Relaxed structures from a DFT study of Al at the coincidence interface of Ir(111) with Ti-terminated TiN(111)

They can include metastable forms and reference structures, such as a clean host or a free molecule. Learned potentials proposed many of the starting structures, and made any amorphous part.

A slab (AlIr95N39Ti52, net moment 8.3 μB), relaxed in r2SCAN with the first 42 atoms held:
187
Lattice="10.8748 0 0 -5.4374 9.4178 0 0 0 33.45" pbc="T T F"
N 9.21 0.513 12.511
N 1.273 1.18 12.511
N 4.221 1.892 12.548
N 7.12 2.71 12.548
N -0.82 3.412 12.482
N 2.065 4.091 12.491
N 4.962 4.812 12.548
N -2.931 5.579 12.491
N -0.003 6.277 12.458
N 2.887 7.002 12.482
N 5.82 7.72 12.511
N -2.076 8.417 12.482
N 0.857 9.162 12.491
Ti 2.953 0.66 13.664
Ti 5.983 1.402 13.664
Ti 8.821 2.228 13.664
Ti 0.802 2.857 13.676
Ti 3.657 3.531 13.664
Ti 6.663 4.481 13.664
Ti -1.256 5.127 13.667
Ti 1.619 5.767 13.667
Ti 4.529 6.525 13.664
Ti -3.367 7.29 13.676
Ti -0.372 7.937 13.667
Ti 2.556 8.684 13.676
Ti 5.435 9.417 13.651
Ir -0.034 1.551 15.805
Ir -1.351 3.859 15.848
Ir -0.003 6.277 15.814
Ir 2.764 6.319 15.848
Ir 4.106 8.614 15.805
Ir -4.081 8.667 15.805
Ir -1.423 8.653 15.848
Ir 8.103 1.493 15.865
Ir 2.675 1.649 15.865
Ir 1.406 3.979 15.853
Ir -2.698 6.206 15.853
Ir 5.525 6.271 15.865
Ir 1.283 8.647 15.853
Ir 5.364 1.596 15.988
Ir 6.804 3.847 15.988
Ir 4.135 3.97 15.988
Ti 2.924 0.725 6.503
Ti 5.852 1.449 6.509
Ti 8.778 2.172 6.503
Ti 0.834 2.896 6.502
Ti 3.762 3.62 6.509
Ti 6.687 4.344 6.509
Ti -1.259 5.067 6.503
Ti 1.672 5.795 6.503
Ti 4.598 6.518 6.503
Ti -3.351 7.243 6.502
Ti -0.424 7.969 6.503
Ti 2.506 8.693 6.502
Ti 5.434 9.417 6.5
N 4.599 0.241 7.615
N 7.526 0.969 7.615
N -0.419 1.69 7.61
N 2.51 2.411 7.615
N 5.434 3.138 7.619
N 8.36 3.863 7.615
N 0.416 4.585 7.61
N 3.343 5.31 7.615
N 6.267 6.034 7.615
N -1.678 6.76 7.61
N 1.252 7.486 7.61
N 4.178 8.21 7.61
N -3.768 8.931 7.61
Ti 9.199 0.485 8.817
Ti 1.255 1.204 8.817
Ti 4.184 1.93 8.829
Ti 7.106 2.66 8.829
Ti -0.842 3.381 8.82
Ti 2.087 4.098 8.818
Ti 5.013 4.825 8.829
Ti -2.935 5.556 8.818
Ti -0.003 6.277 8.812
Ti 2.925 6.998 8.82
Ti 5.85 7.725 8.817
Ti -2.091 8.452 8.82
Ti 0.839 9.177 8.818
N 2.929 0.716 10.066
N 5.856 1.452 10.076
N 8.784 2.179 10.066
N 0.84 2.892 10.06
N 3.763 3.615 10.076
N 6.683 4.346 10.075
N -1.259 5.07 10.055
N 1.67 5.793 10.054
N 4.589 6.518 10.066
N -3.356 7.239 10.06
N -0.421 7.968 10.055
N 2.506 8.7 10.06
N 5.434 9.416 10.063
Ti 4.613 0.233 11.319
Ti 7.543 0.978 11.312
Ti -0.409 1.695 11.296
Ti 2.509 2.392 11.312
Ti 8.36 3.878 11.319
Ti 0.423 4.585 11.31
Ti 3.329 5.301 11.319
Ti 6.251 6.043 11.312
Ti -1.68 6.753 11.309
Ti 1.249 7.491 11.309
Ti 4.168 8.217 11.297
Ti -3.768 8.919 11.296
Ti 5.434 3.138 11.352
Ir 1.344 0.804 18.114
Ir 9.502 0.763 18.113
Ir 0.006 3.152 18.119
Ir -1.342 5.48 18.135
Ir 1.357 5.516 18.149
Ir 6.834 5.472 18.149
Ir -2.714 7.832 18.118
Ir -0.025 7.836 18.135
Ir 2.699 7.847 18.117
Ir 5.457 7.848 18.115
Ir 4.032 0.783 18.154
Ir 6.757 0.759 18.151
Ir 5.435 3.138 18.192
Ir 8.175 3.103 18.155
Ir 2.712 3.183 18.151
Ir 4.093 5.531 18.155
Ir 8.152 0.003 20.341
Ir 9.523 2.339 20.343
Ir 1.359 2.351 20.34
Ir -1.372 7.056 20.342
Ir 4.082 7.08 20.342
Ir 6.795 7.06 20.341
Ir -2.738 9.412 20.344
Ir 5.436 9.416 20.332
Ir 6.796 2.344 20.369
Ir 4.069 2.353 20.362
Ir 0.004 4.703 20.354
Ir 2.726 4.723 20.363
Ir 5.445 4.713 20.362
Ir 8.163 4.692 20.351
Ir 1.354 7.075 20.354
Ir -0.022 9.416 20.352
Ir -0.004 1.566 22.577
Ir 2.715 1.566 22.579
Ir 5.436 1.567 22.583
Ir 8.156 1.567 22.582
Ir -1.348 3.926 22.553
Ir 1.357 3.918 22.574
Ir 4.064 3.931 22.561
Ir 6.797 3.921 22.582
Ir -2.722 6.275 22.571
Ir -0.005 6.279 22.568
Ir 2.719 6.282 22.575
Ir 5.436 6.279 22.578
Ir -4.083 8.632 22.578
Ir -1.363 8.632 22.571
Ir 1.359 8.62 22.553
Ir 4.076 8.635 22.577
Ir 1.358 0.785 24.786
Ir 4.088 0.789 24.788
Ir 6.795 0.798 24.796
Ir 9.504 0.789 24.792
Ir -0.007 3.143 24.773
Ir 2.723 3.144 24.772
Ir 5.449 3.131 24.796
Ir 8.144 3.129 24.795
Ir -1.358 5.482 24.77
Ir 1.357 5.494 24.79
Ir 4.075 5.486 24.774
Ir 6.797 5.478 24.787
Ir -2.718 7.842 24.782
Ir 0.004 7.848 24.77
Ir 5.434 7.848 24.786
Ir 2.707 7.852 24.773
Ir -0.018 4.696 26.948
Ir 2.735 4.699 26.949
Ir 1.359 7.083 26.948
Ir 2.725 0.002 26.957
Ir 10.869 0 26.959
Ir -1.33 2.342 26.957
Ir 4.047 2.34 26.957
Ir 1.36 2.355 26.958
Ir -2.717 4.735 26.956
Ir 5.432 4.739 26.956
Ir -1.36 7.06 26.954
Ir 4.073 7.062 26.957
Ir 6.794 7.053 26.957
Ir -0.027 9.399 26.955
Ir 2.742 9.399 26.958
Al 6.795 2.353 27.054

A slab (AlIr95N39Ti52, net moment 8.3 μB), relaxed in r2SCAN with the first 42 atoms held:
187
Lattice="10.8748 0 0 -5.4374 9.4178 0 0 0 33.45" pbc="T T F"
N 9.21 0.513 12.511
N 1.273 1.18 12.511
N 4.221 1.892 12.548
N 7.12 2.71 12.548
N -0.82 3.412 12.482
N 2.065 4.091 12.491
N 4.962 4.812 12.548
N -2.931 5.579 12.491
N -0.003 6.277 12.458
N 2.887 7.002 12.482
N 5.82 7.72 12.511
N -2.076 8.417 12.482
N 0.857 9.162 12.491
Ti 2.953 0.66 13.664
Ti 5.983 1.402 13.664
Ti 8.821 2.228 13.664
Ti 0.802 2.857 13.676
Ti 3.657 3.531 13.664
Ti 6.663 4.481 13.664
Ti -1.256 5.127 13.667
Ti 1.619 5.767 13.667
Ti 4.529 6.525 13.664
Ti -3.367 7.29 13.676
Ti -0.372 7.937 13.667
Ti 2.556 8.684 13.676
Ti 5.435 9.417 13.651
Ir -0.034 1.551 15.805
Ir -1.351 3.859 15.848
Ir -0.003 6.277 15.814
Ir 2.764 6.319 15.848
Ir 4.106 8.614 15.805
Ir -4.081 8.667 15.805
Ir -1.423 8.653 15.848
Ir 8.103 1.493 15.865
Ir 2.675 1.649 15.865
Ir 1.406 3.979 15.853
Ir -2.698 6.206 15.853
Ir 5.525 6.271 15.865
Ir 1.283 8.647 15.853
Ir 5.364 1.596 15.988
Ir 6.804 3.847 15.988
Ir 4.135 3.97 15.988
Ti 2.924 0.724 6.503
Ti 5.852 1.449 6.508
Ti 8.779 2.172 6.503
Ti 0.834 2.896 6.502
Ti 3.762 3.62 6.508
Ti 6.687 4.345 6.509
Ti -1.259 5.067 6.503
Ti 1.672 5.795 6.503
Ti 4.598 6.518 6.503
Ti -3.351 7.243 6.502
Ti -0.424 7.97 6.503
Ti 2.506 8.693 6.502
Ti 5.434 9.417 6.5
N 4.599 0.241 7.615
N 7.526 0.969 7.614
N -0.42 1.69 7.61
N 2.51 2.411 7.614
N 5.434 3.138 7.619
N 8.36 3.863 7.615
N 0.416 4.585 7.61
N 3.343 5.31 7.615
N 6.267 6.034 7.615
N -1.678 6.76 7.61
N 1.252 7.486 7.61
N 4.178 8.21 7.61
N -3.768 8.931 7.61
Ti 9.199 0.485 8.817
Ti 1.254 1.204 8.817
Ti 4.184 1.93 8.829
Ti 7.106 2.66 8.829
Ti -0.842 3.381 8.82
Ti 2.087 4.098 8.818
Ti 5.013 4.824 8.829
Ti -2.935 5.556 8.818
Ti -0.003 6.277 8.812
Ti 2.925 6.998 8.819
Ti 5.849 7.725 8.817
Ti -2.091 8.452 8.82
Ti 0.839 9.177 8.818
N 2.929 0.716 10.066
N 5.856 1.452 10.075
N 8.783 2.179 10.066
N 0.84 2.892 10.06
N 3.763 3.615 10.075
N 6.683 4.346 10.075
N -1.259 5.07 10.054
N 1.67 5.793 10.054
N 4.589 6.518 10.066
N -3.356 7.239 10.06
N -0.421 7.968 10.054
N 2.506 8.7 10.06
N 5.434 9.416 10.063
Ti 4.613 0.233 11.319
Ti 7.542 0.978 11.312
Ti -0.409 1.695 11.296
Ti 2.509 2.391 11.312
Ti 8.36 3.878 11.319
Ti 0.423 4.586 11.309
Ti 3.33 5.301 11.318
Ti 6.251 6.044 11.312
Ti -1.68 6.753 11.309
Ti 1.249 7.492 11.309
Ti 4.168 8.217 11.297
Ti -3.768 8.919 11.297
Ti 5.434 3.137 11.352
Ir 1.343 0.805 18.111
Ir 9.503 0.764 18.112
Ir 0.006 3.152 18.117
Ir 2.712 3.185 18.149
Ir -1.343 5.48 18.134
Ir 1.358 5.517 18.134
Ir 6.836 5.473 18.148
Ir -2.714 7.832 18.115
Ir -0.024 7.835 18.135
Ir 2.699 7.847 18.115
Ir 5.458 7.848 18.12
Ir 4.026 0.777 18.159
Ir 6.763 0.756 18.156
Ir 5.435 3.148 18.197
Ir 8.178 3.104 18.154
Ir 4.093 5.531 18.152
Ir 8.148 0.002 20.335
Ir -1.349 2.34 20.344
Ir 1.359 2.353 20.342
Ir 0.008 4.705 20.343
Ir -1.371 7.055 20.343
Ir 1.356 7.073 20.343
Ir 4.083 7.081 20.349
Ir 6.79 7.062 20.346
Ir -2.733 9.414 20.338
Ir 5.435 9.412 20.337
Ir 6.795 2.343 20.362
Ir 4.068 2.356 20.361
Ir -2.71 4.694 20.352
Ir 2.725 4.727 20.352
Ir 5.443 4.709 20.358
Ir -0.022 9.414 20.352
Ir -0.001 1.554 22.578
Ir 2.712 1.565 22.575
Ir 5.435 1.565 22.575
Ir 8.159 1.565 22.575
Ir -1.36 3.919 22.569
Ir 1.358 3.92 22.568
Ir 4.074 3.925 22.575
Ir 6.797 3.923 22.575
Ir -2.73 6.282 22.572
Ir -0.002 6.279 22.563
Ir 2.727 6.286 22.572
Ir 5.435 6.285 22.59
Ir -4.084 8.629 22.588
Ir -1.365 8.63 22.568
Ir 1.359 8.631 22.567
Ir 4.079 8.633 22.589
Ir 1.361 0.782 24.787
Ir 4.078 0.783 24.774
Ir 6.793 0.784 24.773
Ir 9.514 0.783 24.787
Ir 0.001 3.135 24.781
Ir 2.716 3.139 24.774
Ir 5.436 3.134 24.775
Ir 8.158 3.136 24.777
Ir -1.361 5.491 24.778
Ir 1.359 5.495 24.777
Ir 4.076 5.491 24.784
Ir 6.795 5.489 24.785
Ir -2.719 7.846 24.784
Ir -0.003 7.844 24.772
Ir 2.714 7.85 24.784
Al 5.435 7.846 24.803
Ir 1.364 2.354 26.95
Ir 4.074 2.353 26.945
Ir 6.798 2.354 26.945
Ir 0 4.707 26.947
Ir 2.718 4.703 26.948
Ir 5.435 4.716 26.946
Ir 8.155 4.701 26.948
Ir -1.357 7.062 26.946
Ir 1.354 7.065 26.947
Ir 4.094 7.073 26.924
Ir 6.776 7.07 26.925
Ir -2.729 9.409 26.947
Ir -0.002 9.413 26.944
Ir 2.726 9.412 26.947
Ir 5.436 9.393 26.926
Ir 9.512 2.354 26.95

A slab (AlIr96N39Ti52, net moment 7.1 μB), relaxed in r2SCAN with the first 42 atoms held:
188
Lattice="10.8748 0 0 -5.4374 9.4178 0 0 0 33.45" pbc="T T F"
N 9.21 0.513 12.511
N 1.273 1.18 12.511
N 4.221 1.892 12.548
N 7.12 2.71 12.548
N -0.82 3.412 12.482
N 2.065 4.091 12.491
N 4.962 4.812 12.548
N -2.931 5.579 12.491
N -0.003 6.277 12.458
N 2.887 7.002 12.482
N 5.82 7.72 12.511
N -2.076 8.417 12.482
N 0.857 9.162 12.491
Ti 2.953 0.66 13.664
Ti 5.983 1.402 13.664
Ti 8.821 2.228 13.664
Ti 0.802 2.857 13.676
Ti 3.657 3.531 13.664
Ti 6.663 4.481 13.664
Ti -1.256 5.127 13.667
Ti 1.619 5.767 13.667
Ti 4.529 6.525 13.664
Ti -3.367 7.29 13.676
Ti -0.372 7.937 13.667
Ti 2.556 8.684 13.676
Ti 5.435 9.417 13.651
Ir -0.034 1.551 15.805
Ir -1.351 3.859 15.848
Ir -0.003 6.277 15.814
Ir 2.764 6.319 15.848
Ir 4.106 8.614 15.805
Ir -4.081 8.667 15.805
Ir -1.423 8.653 15.848
Ir 8.103 1.493 15.865
Ir 2.675 1.649 15.865
Ir 1.406 3.979 15.853
Ir -2.698 6.206 15.853
Ir 5.525 6.271 15.865
Ir 1.283 8.647 15.853
Ir 5.364 1.596 15.988
Ir 6.804 3.847 15.988
Ir 4.135 3.97 15.988
Al -0.005 6.277 4.456
Ti 2.924 0.722 6.497
Ti 5.849 1.442 6.506
Ti 8.781 2.171 6.497
Ti 0.825 2.924 6.487
Ti 3.759 3.626 6.506
Ti 6.695 4.345 6.506
Ti -1.247 5.076 6.517
Ti 1.659 5.8 6.516
Ti 4.597 6.52 6.497
Ti -3.321 7.236 6.487
Ti -0.422 7.955 6.516
Ti 2.486 8.672 6.487
Ti 5.433 9.416 6.485
N 4.594 0.25 7.615
N 7.529 0.964 7.603
N -0.416 1.69 7.598
N 2.504 2.411 7.603
N 5.434 3.138 7.612
N 8.355 3.854 7.615
N 0.417 4.585 7.632
N 3.354 5.309 7.615
N 6.27 6.039 7.603
N -1.678 6.759 7.632
N 1.252 7.487 7.631
N 4.176 8.213 7.598
N -3.77 8.928 7.597
Ti 9.198 0.482 8.808
Ti 1.253 1.206 8.808
Ti 4.183 1.929 8.826
Ti 7.107 2.659 8.826
Ti -0.848 3.375 8.823
Ti 2.094 4.098 8.822
Ti 5.014 4.826 8.825
Ti -2.939 5.551 8.823
Ti -0.003 6.277 8.835
Ti 2.933 6.996 8.822
Ti 5.853 7.725 8.807
Ti -2.093 8.46 8.822
Ti 0.836 9.183 8.822
N 2.927 0.718 10.064
N 5.855 1.453 10.075
N 8.783 2.176 10.064
N 0.84 2.892 10.056
N 3.765 3.616 10.075
N 6.683 4.345 10.075
N -1.262 5.066 10.059
N 1.674 5.793 10.059
N 4.593 6.519 10.064
N -3.356 7.239 10.056
N -0.422 7.972 10.059
N 2.507 8.699 10.056
N 5.434 9.416 10.057
Ti 4.613 0.232 11.319
Ti 7.545 0.977 11.31
Ti -0.408 1.694 11.294
Ti 2.508 2.39 11.31
Ti 5.434 3.138 11.349
Ti 8.361 3.879 11.319
Ti 0.422 4.584 11.31
Ti 3.329 5.301 11.319
Ti 6.25 6.045 11.31
Ti -1.682 6.755 11.31
Ti 1.251 7.492 11.31
Ti 4.168 8.218 11.295
Ti -3.769 8.919 11.295
Ir 1.344 0.803 18.115
Ir 9.502 0.763 18.116
Ir 0.006 3.152 18.119
Ir -1.343 5.479 18.135
Ir 1.357 5.517 18.135
Ir -2.714 7.833 18.119
Ir -0.025 7.837 18.136
Ir 2.699 7.848 18.119
Ir 5.457 7.848 18.115
Ir 4.033 0.783 18.155
Ir 6.756 0.759 18.152
Ir 5.434 3.138 18.193
Ir 8.176 3.102 18.156
Ir 2.713 3.184 18.151
Ir 4.094 5.53 18.155
Ir 6.833 5.472 18.151
Ir 8.152 0 20.343
Ir -1.349 2.341 20.345
Ir 1.36 2.354 20.343
Ir 0.008 4.705 20.344
Ir -1.369 7.055 20.344
Ir 1.354 7.072 20.345
Ir 4.08 7.079 20.345
Ir 6.795 7.06 20.343
Ir -2.737 9.412 20.345
Ir 5.435 9.417 20.334
Ir 6.797 2.344 20.364
Ir 4.068 2.356 20.364
Ir -2.708 4.693 20.354
Ir 2.723 4.726 20.354
Ir 5.443 4.714 20.364
Ir -0.021 9.413 20.354
Ir -0.001 1.566 22.577
Ir 2.713 1.566 22.578
Ir 5.435 1.566 22.578
Ir 8.159 1.566 22.578
Ir -1.359 3.921 22.571
Ir 1.357 3.922 22.57
Ir 4.074 3.925 22.578
Ir 6.797 3.923 22.578
Ir -2.721 6.278 22.57
Ir -0.002 6.277 22.564
Ir 2.717 6.28 22.571
Ir 5.435 6.282 22.578
Ir -4.083 8.632 22.577
Ir -1.365 8.631 22.571
Ir 1.358 8.632 22.57
Ir 4.078 8.634 22.577
Ir 1.357 0.782 24.786
Ir 4.075 0.782 24.783
Ir 6.795 0.783 24.783
Ir 9.515 0.783 24.787
Ir 0.001 3.138 24.782
Ir 2.717 3.139 24.782
Ir 5.436 3.138 24.784
Ir 8.157 3.137 24.783
Ir -1.359 5.491 24.779
Ir 1.357 5.495 24.779
Ir 4.076 5.495 24.783
Ir 6.796 5.493 24.782
Ir -2.721 7.845 24.782
Ir -0.004 7.846 24.779
Ir 2.716 7.848 24.783
Ir 5.435 7.848 24.787
Ir 8.154 0.001 26.956
Ir -1.359 2.353 26.956
Ir 1.361 2.353 26.956
Ir 4.077 2.352 26.954
Ir 6.796 2.353 26.954
Ir 0.001 4.707 26.952
Ir 2.719 4.708 26.953
Ir 5.436 4.707 26.954
Ir 8.156 4.706 26.953
Ir -1.361 7.06 26.952
Ir 1.358 7.063 26.952
Ir 4.076 7.063 26.956
Ir 6.795 7.06 26.956
Ir -2.72 9.415 26.956
Ir -0.002 9.416 26.953
Ir 5.436 9.417 26.958

A slab (AlIr96N39Ti52, net moment 7.2 μB), relaxed in r2SCAN with the first 42 atoms held:
188
Lattice="10.8748 0 0 -5.4374 9.4178 0 0 0 33.45" pbc="T T F"
N 9.21 0.513 12.511
N 1.273 1.18 12.511
N 4.221 1.892 12.548
N 7.12 2.71 12.548
N -0.82 3.412 12.482
N 2.065 4.091 12.491
N 4.962 4.812 12.548
N -2.931 5.579 12.491
N -0.003 6.277 12.458
N 2.887 7.002 12.482
N 5.82 7.72 12.511
N -2.076 8.417 12.482
N 0.857 9.162 12.491
Ti 2.953 0.66 13.664
Ti 5.983 1.402 13.664
Ti 8.821 2.228 13.664
Ti 0.802 2.857 13.676
Ti 3.657 3.531 13.664
Ti 6.663 4.481 13.664
Ti -1.256 5.127 13.667
Ti 1.619 5.767 13.667
Ti 4.529 6.525 13.664
Ti -3.367 7.29 13.676
Ti -0.372 7.937 13.667
Ti 2.556 8.684 13.676
Ti 5.435 9.417 13.651
Ir -0.034 1.551 15.805
Ir -1.351 3.859 15.848
Ir -0.003 6.277 15.814
Ir 2.764 6.319 15.848
Ir 4.106 8.614 15.805
Ir -4.081 8.667 15.805
Ir -1.423 8.653 15.848
Ir 8.103 1.493 15.865
Ir 2.675 1.649 15.865
Ir 1.406 3.979 15.853
Ir -2.698 6.206 15.853
Ir 5.525 6.271 15.865
Ir 1.283 8.647 15.853
Ir 5.364 1.596 15.988
Ir 6.804 3.847 15.988
Ir 4.135 3.97 15.988
Al 5.436 3.137 4.443
Ti 2.94 0.74 6.491
Ti 5.848 1.471 6.54
Ti 8.758 2.176 6.491
Ti 0.838 2.901 6.493
Ti 3.784 3.613 6.54
Ti 6.67 4.33 6.54
Ti -1.266 5.073 6.496
Ti 1.671 5.785 6.496
Ti 4.604 6.498 6.491
Ti -3.348 7.237 6.493
Ti -0.414 7.973 6.496
Ti 2.499 8.693 6.493
Ti 5.434 9.416 6.487
N 4.594 0.236 7.614
N 7.533 0.966 7.613
N -0.422 1.693 7.592
N 2.504 2.406 7.613
N 8.367 3.861 7.613
N 0.411 4.586 7.604
N 3.342 5.316 7.613
N 6.266 6.041 7.614
N -1.675 6.764 7.604
N 1.255 7.481 7.604
N 4.177 8.206 7.592
N -3.763 8.933 7.592
N 5.434 3.138 7.687
Ti 9.201 0.486 8.808
Ti 1.255 1.202 8.808
Ti 4.181 1.924 8.846
Ti 7.112 2.659 8.846
Ti -0.842 3.378 8.812
Ti 2.084 4.098 8.818
Ti 5.011 4.83 8.846
Ti -2.933 5.56 8.817
Ti -0.003 6.277 8.807
Ti 2.927 7 8.812
Ti 5.848 7.726 8.808
Ti -2.094 8.453 8.812
Ti 0.841 9.174 8.817
N 2.925 0.713 10.067
N 5.857 1.449 10.082
N 8.789 2.177 10.067
N 0.839 2.89 10.057
N 3.761 3.616 10.082
N 6.685 4.348 10.082
N -1.257 5.069 10.051
N 1.67 5.795 10.051
N 4.589 6.523 10.067
N -3.357 7.241 10.057
N -0.422 7.967 10.052
N 2.509 8.7 10.057
N 5.434 9.416 10.059
Ti 4.614 0.231 11.319
Ti 7.543 0.975 11.312
Ti -0.409 1.695 11.292
Ti 2.507 2.392 11.312
Ti 8.362 3.88 11.319
Ti 0.422 4.585 11.306
Ti 3.328 5.302 11.319
Ti 6.253 6.045 11.312
Ti -1.68 6.754 11.307
Ti 1.25 7.491 11.306
Ti 4.168 8.217 11.293
Ti -3.768 8.92 11.292
Ti 5.434 3.138 11.358
Ir 1.344 0.803 18.115
Ir 9.502 0.763 18.115
Ir 0.006 3.152 18.119
Ir -1.343 5.479 18.135
Ir 1.357 5.517 18.135
Ir -2.714 7.833 18.119
Ir -0.025 7.837 18.136
Ir 2.699 7.848 18.119
Ir 5.457 7.848 18.115
Ir 4.033 0.782 18.155
Ir 6.756 0.759 18.152
Ir 5.434 3.138 18.193
Ir 8.176 3.103 18.156
Ir 2.713 3.184 18.151
Ir 4.094 5.53 18.155
Ir 6.833 5.472 18.151
Ir 8.152 0 20.343
Ir -1.349 2.341 20.345
Ir 1.36 2.354 20.343
Ir 0.008 4.705 20.345
Ir -1.369 7.055 20.345
Ir 1.354 7.072 20.345
Ir 4.08 7.079 20.345
Ir 6.795 7.06 20.343
Ir -2.737 9.412 20.345
Ir 5.435 9.417 20.333
Ir 6.797 2.344 20.364
Ir 4.067 2.356 20.364
Ir -2.708 4.693 20.354
Ir 2.723 4.726 20.354
Ir 5.442 4.714 20.364
Ir -0.021 9.413 20.354
Ir -0.001 1.566 22.577
Ir 2.713 1.566 22.578
Ir 5.435 1.566 22.578
Ir 8.158 1.566 22.578
Ir -1.359 3.921 22.571
Ir 1.357 3.922 22.57
Ir 4.074 3.925 22.578
Ir 6.797 3.923 22.578
Ir -2.721 6.278 22.571
Ir -0.002 6.277 22.565
Ir 2.717 6.281 22.571
Ir 5.435 6.282 22.578
Ir -4.083 8.632 22.577
Ir -1.365 8.631 22.571
Ir 1.358 8.632 22.57
Ir 4.077 8.634 22.577
Ir 1.357 0.782 24.786
Ir 4.075 0.782 24.783
Ir 6.795 0.783 24.783
Ir 9.515 0.783 24.787
Ir 0 3.138 24.783
Ir 2.716 3.139 24.782
Ir 5.436 3.138 24.784
Ir 8.157 3.137 24.783
Ir -1.359 5.491 24.78
Ir 1.357 5.495 24.779
Ir 4.076 5.495 24.783
Ir 6.796 5.493 24.782
Ir -2.721 7.845 24.782
Ir -0.004 7.846 24.779
Ir 2.715 7.848 24.783
Ir 5.435 7.848 24.787
Ir 8.154 0.001 26.956
Ir -1.359 2.353 26.956
Ir 1.361 2.353 26.956
Ir 4.077 2.352 26.954
Ir 6.796 2.353 26.954
Ir 0.001 4.707 26.952
Ir 2.718 4.708 26.953
Ir 5.436 4.707 26.954
Ir 8.156 4.706 26.953
Ir -1.361 7.06 26.952
Ir 1.358 7.063 26.952
Ir 4.076 7.063 26.956
Ir 6.794 7.06 26.956
Ir -2.72 9.415 26.956
Ir -0.002 9.417 26.953
Ir 5.436 9.417 26.958
